Relaxed structures from a DFT study of these cases:
- solid Co(C8H12)(C9H7) (C8H12 has SMILES CC1=C(C)C(C)=C1C, C9H7 has SMILES c1cc[c-]2cccc2c1); molecular crystal, 2 formula units per primitive cell
- gaseous Co(C8H12)(C9H7) (C8H12 has SMILES CC1=C(C)C(C)=C1C, C9H7 has SMILES c1cc[c-]2cccc2c1); 2 formula units per primitive cell

They can include metastable forms, forms that only their symmetry keeps from distorting, and reference structures, such as a clean host or a free molecule. Many lattices were held, and may come from another functional.

The crystal (Co(C8H12)(C9H7)), relaxed in rev-vdW-DF2 with the lattice free:
{"group": "P2_1", "cell": {"a": 7.039, "b": 7.822, "c": 12.392, "beta": 102.1}, "sites": [["C", "2a", 0.1449, 0.1556, 0.5386], ["C", "2a", 0.1896, 0.2178, 0.1971], ["C", "2a", 0.2236, 0.2465, 0.6328], ["C", "2a", 0.2385, 0.4909, 0.9704], ["C", "2a", 0.2536, 0.004, 0.9296], ["C", "2a", 0.254, 0.7466, 0.2234], ["C", "2a", 0.2571, 0.6328, 0.3141], ["C", "2a", 0.2621, 0.0471, 0.4865], ["C", "2a", 0.2999, 0.7374, 0.7026], ["C", "2a", 0.3508, 0.3138, 0.1643], ["C", "2a", 0.3704, 0.4273, 0.0721], ["C", "2a", 0.419, 0.9349, 0.8858], ["C", "2a", 0.4267, 0.2339, 0.6778], ["C", "2a", 0.4387, 0.8206, 0.7945], ["C", "2a", 0.4479, 0.806, 0.2256], ["C", "2a", 0.4534, 0.6256, 0.3773], ["C", "2a", 0.4591, 0.0314, 0.5269], ["Co", "2a", 0.4351, 0.5453, 0.2145], ["H", "2a", 0.0107, 0.6652, 0.4966], ["H", "2a", 0.05, 0.2848, 0.1704], ["H", "2a", 0.0938, 0.5217, 0.9857], ["H", "2a", 0.1258, 0.7787, 0.1605], ["H", "2a", 0.1318, 0.3283, 0.6722], ["H", "2a", 0.133, 0.0443, 0.8623], ["H", "2a", 0.1334, 0.5635, 0.3325], ["H", "2a", 0.1739, 0.0885, 0.1607], ["H", "2a", 0.1861, 0.8276, 0.6626], ["H", "2a", 0.1937, 0.9738, 0.4135], ["H", "2a", 0.1955, 0.9067, 0.9791], ["H", "2a", 0.2169, 0.2023, 0.2874], ["H", "2a", 0.2185, 0.3949, 0.9033], ["H", "2a", 0.2262, 0.6275, 0.7325], ["H", "2a", 0.2982, 0.6076, 0.94], ["H", "2a", 0.2995, 0.115, 0.9834], ["H", "2a", 0.3754, 0.6898, 0.6391], ["H", "2a", 0.4522, 0.4473, 0.513], ["H", "2a", 0.4909, 0.8944, 0.1671]]}

A free molecule (17 C, 1 Co and 19 H atoms), relaxed in rev-vdW-DF2:
37
pbc="F F F"
H -2.993 -2.055 2.65
H -1.138 -3.673 2.314
H -2.604 0.388 2.501
H 1.164 -2.895 1.821
H 2.605 0.897 -3.168
H 3.183 0.016 -1.733
H 2.9 1.773 -1.647
H -0.539 3.168 -2.634
H 0.518 3.489 -1.238
H -1.22 3.187 -0.989
H 0.262 -2.396 -2.692
H -0.153 -2.645 -0.977
H 1.538 -2.348 -1.45
H -2.817 -0.205 -2.161
H -2.876 0.85 -0.725
H -2.555 -0.891 -0.536
H 2.159 2.195 1.483
H -0.497 2.422 1.972
H 2.795 -0.439 1.391
C -1.993 -1.675 2.429
C -0.928 -2.604 2.236
C -1.782 -0.317 2.346
C 0.352 -2.177 1.96
C 2.52 0.828 -2.068
C -0.341 2.891 -1.582
C 0.493 -2.071 -1.661
C -2.359 -0.013 -1.173
C 1.467 1.368 1.634
C 0.062 1.491 1.89
C 1.806 -0.026 1.579
C -0.473 0.166 2.074
C 0.615 -0.782 1.878
C 1.115 0.581 -1.652
C -0.07 1.435 -1.451
C 0.282 -0.61 -1.496
C -0.901 0.245 -1.298
Co 0.405 0.434 0.171

A free molecule (17 C, 1 Co and 19 H atoms), relaxed in rev-vdW-DF2:
37
pbc="F F F"
H -2.414 2.736 2.625
H -3.355 0.459 2.946
H -0.051 3.061 1.95
H -1.96 -1.561 2.605
H 1.047 -2.857 -2.884
H 0.668 -3.338 -1.212
H 2.238 -2.587 -1.59
H 2.308 0.816 -3.367
H 3.191 0.199 -1.951
H 2.424 1.806 -1.891
H -1.986 -2.362 -0.615
H -2.655 -1.427 -1.975
H -2.691 -0.752 -0.326
H -1.711 2.068 -0.678
H -1.442 2.165 -2.438
H -0.215 2.797 -1.311
H 3.018 -1.062 1.2
H 2.435 1.584 1.249
H 0.776 -2.449 1.832
C -1.77 1.869 2.459
C -2.31 0.562 2.644
C -0.458 2.055 2.084
C -1.54 -0.564 2.455
C 1.162 -2.567 -1.823
C 2.306 0.775 -2.262
C -2.087 -1.347 -1.03
C -0.945 1.987 -1.466
C 2.051 -0.629 1.447
C 1.744 0.772 1.468
C 0.864 -1.366 1.775
C 0.374 0.919 1.888
C -0.177 -0.416 2.078
C 0.58 -1.224 -1.566
C 1.054 0.161 -1.749
C -0.756 -0.725 -1.252
C -0.283 0.658 -1.437
Co 0.568 -0.215 0.117
